Relaxed structures: P-31c Ti3O(10-11) on Fm-3m Cu(100)

1 cell of Ti3O(10-11) on 8 of Cu(100), with [1-210] along [011]; the film is strained by −1.5% and −3.4% in the plane and +2.1% along its normal. The learned potential PET-MAD placed the film on the substrate, for up to three pairs of terminations. DFT then relaxed up to 6 Å on each side of the interface, with the rest of the substrate held and the rest of the film rigid, and the same atoms of each slab alone.

The interface (56 Cu, 12 O and 36 Ti atoms), relaxed in r2SCAN+rVV10:
104
Lattice="-5.0479 0 0 -2.5239 -10.0957 0 0 0 38.4" pbc="T T F"
Cu -5.048 -7.573 7.43
Cu -2.524 -7.573 7.43
Cu -5.048 -5.049 7.43
Cu -2.524 -5.049 7.43
Cu -5.048 -2.525 7.43
Cu -2.524 -2.525 7.43
Cu -2.524 -0.001 7.43
Cu 0 -0.001 7.43
Cu -6.311 -8.835 9.148
Cu -3.787 -8.835 9.148
Cu -6.311 -6.311 9.148
Cu -3.787 -6.311 9.148
Cu -3.787 -3.787 9.148
Cu -1.263 -3.787 9.148
Cu -3.787 -1.263 9.148
Cu -1.263 -1.263 9.148
Cu -5.047 -7.571 10.925
Cu -2.523 -7.571 10.925
Cu -5.047 -5.047 10.925
Cu -2.523 -5.047 10.925
Cu -5.047 -2.523 10.925
Cu -2.523 -2.523 10.925
Cu -2.523 0.001 10.925
Cu 0.001 0.001 10.925
Cu -6.31 -8.834 12.679
Cu -3.786 -8.834 12.679
Cu -6.31 -6.31 12.679
Cu -3.786 -6.31 12.679
Cu -3.786 -3.786 12.679
Cu -1.262 -3.786 12.679
Cu -3.786 -1.262 12.679
Cu -1.262 -1.262 12.679
Cu -2.538 -7.558 14.436
Cu -5.048 -10.088 14.451
Cu -5.052 -7.548 14.457
Cu -5.06 -5.061 14.487
Cu -2.518 -5.054 14.48
Cu -5.06 -2.548 14.463
Cu -2.511 -2.54 14.452
Cu -0.009 -0.002 14.451
Cu -6.338 -8.754 16.174
Cu -3.791 -8.819 16.226
Cu -3.769 -3.808 16.234
Cu -3.778 -1.278 16.151
Cu -3.776 -6.365 16.268
Cu -6.355 -6.33 16.306
Cu -1.281 -3.791 16.307
Cu -1.272 -1.278 16.251
Cu -5.126 -10.052 17.828
Cu -7.466 -10.022 17.93
Cu -5.009 -5.112 17.913
Cu -4.976 -2.438 17.946
Cu -5.125 -7.633 18.165
Cu -2.557 -5.098 18.151
Cu -2.606 -2.602 18.154
Cu -2.677 -7.644 18.251
Ti -1.353 -0.919 19.591
Ti -5.893 -3.659 19.825
Ti -6.473 -6.388 20.055
Ti -5.986 -9.052 20.297
O -4.913 -5.285 20.579
Ti -4.085 -1.715 20.632
Ti -3.961 -7.099 20.909
Ti -3.232 -4.272 20.979
O -2.458 -0.558 21.219
Ti -3.292 -9.619 21.838
O -2.405 -5.968 21.823
Ti -1.564 -2.283 22.057
Ti -5.765 -4.871 22.391
O -4.918 -1.238 22.57
Ti -6.537 -7.644 22.66
Ti -3.278 -0.121 23.062
Ti -4.082 -2.937 23.383
Ti -3.233 -5.519 23.681
Ti -4.046 -8.297 24.086
Ti -0.722 -0.764 24.457
O -2.374 -7.196 24.553
Ti -1.523 -3.583 24.777
Ti -5.776 -6.108 25.151
O -4.907 -2.458 25.267
Ti -6.561 -8.902 25.381
Ti -3.243 -1.357 25.837
O -4.888 -7.8 25.942
Ti -4.02 -4.152 26.069
Ti -3.225 -6.68 26.439
O -2.347 -3.053 26.614
Ti -4.047 -9.496 26.788
Ti -0.697 -1.93 27.119
Ti -1.5 -4.741 27.478
Ti -5.704 -7.308 27.826
Ti -3.999 -0.046 28.18
Ti -3.153 -2.595 28.49
O -4.856 -9.005 28.637
Ti -3.947 -5.413 28.881
Ti -3.15 -7.957 29.179
O -2.294 -4.278 29.358
Ti -1.455 -0.557 29.5
Ti -5.674 -3.125 29.867
O -7.395 -9.658 30.134
Ti -6.354 -5.92 30.129
Ti -5.777 -8.57 30.378
O -4.866 -4.805 30.686
Ti -3.902 -1.204 30.787
Ti -3.267 -3.842 31.048

The strained slab of P-31c Ti3O(10-11) alone (12 O and 36 Ti atoms), relaxed in r2SCAN+rVV10:
48
Lattice="-5.0479 0 0 -2.5239 -10.0957 0 0 0 25.6" pbc="T T F"
Ti -1.414 -0.862 7.003
Ti -5.914 -3.642 7.29
Ti -6.64 -6.468 7.632
Ti -6.026 -9.112 7.938
O -5.018 -5.348 7.91
Ti -4.141 -1.755 8.206
Ti -3.313 -4.364 8.511
O -2.467 -0.603 8.709
Ti -4.14 -7.034 8.756
Ti -3.316 -9.644 9.318
O -2.448 -6.006 9.409
Ti -1.609 -2.313 9.514
Ti -5.84 -4.866 9.865
O -4.977 -1.261 10.105
Ti -6.597 -7.672 10.213
Ti -3.302 -0.152 10.573
Ti -4.104 -2.956 10.911
Ti -3.275 -5.531 11.239
Ti -4.056 -8.334 11.635
Ti -0.744 -0.785 11.976
O -2.395 -7.21 12.106
Ti -1.541 -3.605 12.305
Ti -5.795 -6.126 12.685
O -4.927 -2.475 12.801
Ti -6.581 -8.92 12.915
Ti -3.262 -1.375 13.371
O -4.907 -7.818 13.476
Ti -4.04 -4.169 13.603
Ti -3.245 -6.697 13.972
O -2.367 -3.07 14.148
Ti -4.067 -9.514 14.322
Ti -0.717 -1.948 14.653
Ti -1.52 -4.759 15.012
Ti -5.723 -7.325 15.36
Ti -4.019 -0.064 15.714
Ti -3.173 -2.612 16.024
O -4.876 -9.022 16.171
Ti -3.967 -5.43 16.415
Ti -3.17 -7.974 16.713
O -2.314 -4.295 16.892
Ti -1.475 -0.575 17.034
Ti -5.693 -3.142 17.401
O -7.415 -9.675 17.668
Ti -6.374 -5.938 17.663
Ti -5.797 -8.588 17.912
O -4.886 -4.822 18.22
Ti -3.921 -1.222 18.321
Ti -3.286 -3.86 18.582

The interface (56 Cu, 12 O and 36 Ti atoms), relaxed in r2SCAN+rVV10:
104
Lattice="-5.0479 0 0 -2.5239 -10.0957 0 0 0 38.4" pbc="T T F"
Cu -5.048 -7.573 7.403
Cu -2.524 -7.573 7.403
Cu -5.048 -5.049 7.403
Cu -2.524 -5.049 7.403
Cu -5.048 -2.525 7.403
Cu -2.524 -2.525 7.403
Cu -2.524 -0.001 7.403
Cu 0 -0.001 7.403
Cu -6.311 -8.835 9.121
Cu -3.787 -8.835 9.121
Cu -6.311 -6.311 9.121
Cu -3.787 -6.311 9.121
Cu -3.787 -3.787 9.121
Cu -1.263 -3.787 9.121
Cu -3.787 -1.263 9.121
Cu -1.263 -1.263 9.121
Cu -5.047 -7.571 10.899
Cu -2.523 -7.571 10.899
Cu -5.047 -5.047 10.899
Cu -2.523 -5.047 10.899
Cu -5.047 -2.523 10.899
Cu -2.523 -2.523 10.899
Cu -2.523 0.001 10.899
Cu 0.001 0.001 10.899
Cu -6.31 -8.834 12.653
Cu -3.786 -8.834 12.653
Cu -6.31 -6.31 12.653
Cu -3.786 -6.31 12.653
Cu -3.786 -3.786 12.653
Cu -1.262 -3.786 12.653
Cu -3.786 -1.262 12.653
Cu -1.262 -1.262 12.653
Cu -7.569 -10.093 14.424
Cu -5.034 -10.082 14.418
Cu -2.537 -7.557 14.431
Cu -5.051 -7.549 14.422
Cu -2.535 -5.061 14.433
Cu -5.059 -2.543 14.447
Cu -2.517 -2.539 14.431
Cu -5.078 -5.056 14.457
Cu -6.286 -8.772 16.137
Cu -3.755 -1.252 16.141
Cu -3.78 -8.813 16.215
Cu -3.826 -6.335 16.243
Cu -3.777 -3.845 16.202
Cu -1.271 -1.242 16.216
Cu -6.396 -6.306 16.291
Cu -1.318 -3.824 16.257
Cu -7.459 -9.989 17.81
Cu -5.006 -2.552 17.811
Cu -5.094 -10.059 18.043
Cu -5.089 -7.615 17.954
Cu -5.108 -5.064 18.032
Cu -2.578 -2.488 17.983
Cu -2.703 -5.15 18.197
Cu -2.586 -7.609 18.266
Ti -0.903 -0.972 19.625
Ti -1.479 -3.712 19.843
Ti -5.893 -6.335 20.072
Ti -6.535 -9.085 20.274
O -4.973 -2.596 20.352
Ti -3.276 -1.566 20.681
Ti -4.044 -4.374 20.752
O -4.994 -7.943 20.931
Ti -3.288 -6.912 21.294
O -2.465 -3.247 21.578
Ti -4.131 -9.649 21.669
Ti -0.78 -2.153 22.144
O -2.455 -8.59 22.15
Ti -1.592 -4.95 22.386
Ti -5.849 -7.495 22.725
Ti -4.125 -0.179 23.038
Ti -3.286 -2.767 23.411
Ti -4.116 -5.586 23.732
Ti -3.282 -8.117 24.089
O -2.452 -4.471 24.246
Ti -1.578 -0.824 24.446
Ti -5.835 -3.379 24.838
O -7.481 -9.812 24.934
Ti -1.573 -6.168 25.054
Ti -5.826 -8.719 25.511
O -4.957 -5.075 25.626
Ti -4.087 -1.422 25.738
Ti -3.286 -3.959 26.111
O -2.412 -0.319 26.285
Ti -4.11 -6.761 26.479
Ti -3.283 -9.294 26.796
Ti -1.575 -2.017 27.133
Ti -5.804 -4.59 27.482
Ti -6.602 -7.403 27.858
Ti -5.752 -9.946 28.168
O -4.951 -6.278 28.357
Ti -4.042 -2.677 28.49
Ti -3.279 -5.242 28.935
O -2.374 -1.535 28.977
Ti -4.064 -7.96 29.18
Ti -0.656 -0.46 29.54
O -2.408 -6.955 29.758
Ti -1.5 -3.201 29.817
Ti -5.875 -5.765 30.117
O -4.905 -2.196 30.444
Ti -6.512 -8.569 30.466
Ti -3.281 -1.089 30.712
Ti -3.942 -3.817 31.087

The strained slab of P-31c Ti3O(10-11) alone (12 O and 36 Ti atoms), relaxed in r2SCAN+rVV10:
48
Lattice="-5.0479 0 0 -2.5239 -10.0957 0 0 0 25.6" pbc="T T F"
Ti -1.006 -0.925 6.981
Ti -1.685 -3.706 7.325
Ti -5.959 -6.293 7.635
O -5.112 -2.595 7.632
Ti -6.615 -9.175 7.957
Ti -3.397 -1.6 8.204
O -5.026 -7.91 8.298
Ti -4.255 -4.288 8.483
Ti -3.342 -6.904 8.862
Ti -4.172 -9.644 9.133
O -2.539 -3.255 9.104
Ti -0.875 -2.102 9.559
O -2.511 -8.593 9.709
Ti -1.666 -4.928 9.892
Ti -5.89 -7.483 10.205
Ti -4.121 -0.175 10.591
Ti -3.356 -2.769 10.926
Ti -4.131 -5.601 11.286
Ti -3.326 -8.132 11.606
O -2.477 -4.465 11.776
Ti -1.598 -0.843 11.967
Ti -5.855 -3.382 12.339
O -2.462 -9.812 12.46
Ti -1.597 -6.168 12.578
Ti -5.85 -8.719 13.034
O -4.98 -5.075 13.149
Ti -4.111 -1.421 13.262
Ti -3.31 -3.959 13.635
O -2.436 -0.319 13.808
Ti -4.133 -6.76 14.002
Ti -3.306 -9.294 14.32
Ti -1.598 -2.017 14.657
Ti -5.827 -4.59 15.006
Ti -6.626 -7.403 15.382
Ti -5.775 -9.946 15.691
O -4.974 -6.277 15.88
Ti -4.066 -2.677 16.014
Ti -3.302 -5.242 16.459
O -2.398 -1.535 16.501
Ti -4.087 -7.96 16.704
Ti -0.679 -0.46 17.064
O -2.432 -6.955 17.281
Ti -1.524 -3.201 17.341
Ti -5.899 -5.765 17.64
Ti -6.536 -8.568 17.99
O -4.928 -2.196 17.967
Ti -3.304 -1.089 18.235
Ti -3.965 -3.817 18.611

The interface (56 Cu, 12 O and 36 Ti atoms), relaxed in r2SCAN+rVV10:
104
Lattice="-5.0479 0 0 -2.5239 -10.0957 0 0 0 38.4" pbc="T T F"
Cu -5.048 -7.573 7.39
Cu -2.524 -7.573 7.39
Cu -5.048 -5.049 7.39
Cu -2.524 -5.049 7.39
Cu -5.048 -2.525 7.39
Cu -2.524 -2.525 7.39
Cu -2.524 -0.001 7.39
Cu 0 -0.001 7.39
Cu -6.311 -8.835 9.108
Cu -3.787 -8.835 9.108
Cu -6.311 -6.311 9.108
Cu -3.787 -6.311 9.108
Cu -3.787 -3.787 9.108
Cu -1.263 -3.787 9.108
Cu -3.787 -1.263 9.108
Cu -1.263 -1.263 9.108
Cu -5.047 -7.571 10.886
Cu -2.523 -7.571 10.886
Cu -5.047 -5.047 10.886
Cu -2.523 -5.047 10.886
Cu -5.047 -2.523 10.886
Cu -2.523 -2.523 10.886
Cu -2.523 0.001 10.886
Cu 0.001 0.001 10.886
Cu -6.31 -8.834 12.64
Cu -3.786 -8.834 12.64
Cu -6.31 -6.31 12.64
Cu -3.786 -6.31 12.64
Cu -3.786 -3.786 12.64
Cu -1.262 -3.786 12.64
Cu -3.786 -1.262 12.64
Cu -1.262 -1.262 12.64
Cu -5.067 -7.594 14.425
Cu -2.522 -7.585 14.411
Cu -5.057 -5.047 14.419
Cu -2.528 -5.035 14.416
Cu -5.049 -2.511 14.4
Cu -2.521 -2.499 14.422
Cu -5.044 -0.013 14.433
Cu -2.537 -0.012 14.442
Cu -3.784 -6.334 16.131
Cu -6.36 -8.853 16.247
Cu -3.783 -8.866 16.186
Cu -6.345 -6.327 16.199
Cu -3.793 -3.7 16.159
Cu -1.265 -3.747 16.184
Cu -1.236 -1.297 16.24
Cu -3.803 -1.276 16.268
Cu -4.993 -4.985 17.809
Cu -2.586 -5.001 17.81
Cu -5.053 -7.537 17.864
Cu -2.492 -0.049 17.888
Cu -2.669 -7.683 18.132
Cu -2.496 -2.57 18.185
Cu -5.081 -2.541 18.151
Cu -0.016 -0.042 18.152
Ti -6.447 -6.064 19.59
Ti -5.798 -8.699 19.874
O -4.874 -5.105 20.106
Ti -3.905 -1.325 20.081
Ti -3.312 -3.95 20.301
Ti -3.941 -6.798 20.512
O -2.342 -0.232 20.635
Ti -3.176 -9.312 21.008
Ti -1.418 -2.003 21.076
O -2.378 -5.595 21.276
Ti -5.765 -4.484 21.778
O -4.875 -0.902 21.872
Ti -6.557 -7.329 22.129
Ti -5.73 -9.905 22.44
Ti -3.976 -2.581 22.712
Ti -3.23 -5.185 23.092
Ti -4.023 -7.987 23.436
Ti -0.665 -0.444 23.745
O -2.36 -6.864 23.96
Ti -1.486 -3.228 24.131
Ti -5.743 -5.775 24.532
O -4.855 -2.126 24.598
Ti -6.543 -8.569 24.773
Ti -3.209 -1.024 25.201
O -4.863 -7.476 25.317
Ti -3.994 -3.822 25.429
Ti -3.193 -6.351 25.804
O -2.329 -2.727 25.986
Ti -4.004 -9.164 26.133
Ti -0.669 -1.617 26.471
Ti -1.48 -4.415 26.851
Ti -5.679 -6.978 27.19
Ti -6.502 -9.794 27.539
Ti -3.173 -2.259 27.874
O -4.835 -8.673 28.013
Ti -3.957 -5.076 28.216
Ti -3.137 -7.628 28.574
O -2.299 -3.933 28.699
Ti -1.42 -0.281 28.767
Ti -5.645 -2.86 29.307
O -7.334 -9.342 29.443
Ti -1.408 -5.583 29.554
Ti -5.66 -8.177 29.883
O -4.811 -4.589 30.173
Ti -3.746 -0.855 30.177
Ti -3.193 -3.491 30.444
Ti -3.863 -6.258 30.815
Ti -3.404 -9.042 31.09

The strained slab of P-31c Ti3O(10-11) alone (12 O and 36 Ti atoms), relaxed in r2SCAN+rVV10:
48
Lattice="-5.0479 0 0 -2.5239 -10.0957 0 0 0 25.6" pbc="T T F"
Ti -1.536 -6.011 6.967
Ti -5.897 -8.667 7.312
O -4.963 -5.137 7.419
Ti -4.085 -1.373 7.665
Ti -3.391 -4.053 7.87
O -2.458 -0.256 7.905
Ti -4.111 -6.77 8.153
Ti -3.277 -9.368 8.504
O -2.437 -5.643 8.741
Ti -1.622 -1.919 8.814
Ti -5.846 -4.472 9.183
O -4.962 -0.921 9.436
Ti -6.636 -7.318 9.564
Ti -5.818 -9.882 9.868
Ti -4.06 -2.605 10.203
Ti -3.269 -5.191 10.58
Ti -4.045 -7.999 10.943
Ti -0.709 -0.436 11.27
O -2.38 -6.868 11.442
Ti -1.505 -3.258 11.629
Ti -5.758 -5.78 11.997
O -4.885 -2.123 12.1
Ti -6.562 -8.569 12.25
Ti -3.232 -1.024 12.691
O -4.887 -7.476 12.806
Ti -4.018 -3.822 12.919
Ti -3.216 -6.351 13.294
O -2.352 -2.727 13.476
Ti -4.028 -9.164 13.623
Ti -0.693 -1.617 13.961
Ti -1.503 -4.415 14.341
Ti -5.703 -6.978 14.68
Ti -6.525 -9.794 15.029
Ti -3.197 -2.259 15.364
O -4.858 -8.673 15.503
Ti -3.981 -5.076 15.705
Ti -3.16 -7.628 16.064
O -2.323 -3.933 16.189
Ti -1.444 -0.281 16.257
Ti -5.668 -2.86 16.796
O -7.358 -9.342 16.933
Ti -1.432 -5.583 17.044
Ti -5.683 -8.177 17.372
O -4.835 -4.589 17.663
Ti -3.77 -0.854 17.666
Ti -3.216 -3.491 17.934
Ti -3.887 -6.258 18.305
Ti -3.427 -9.042 18.579
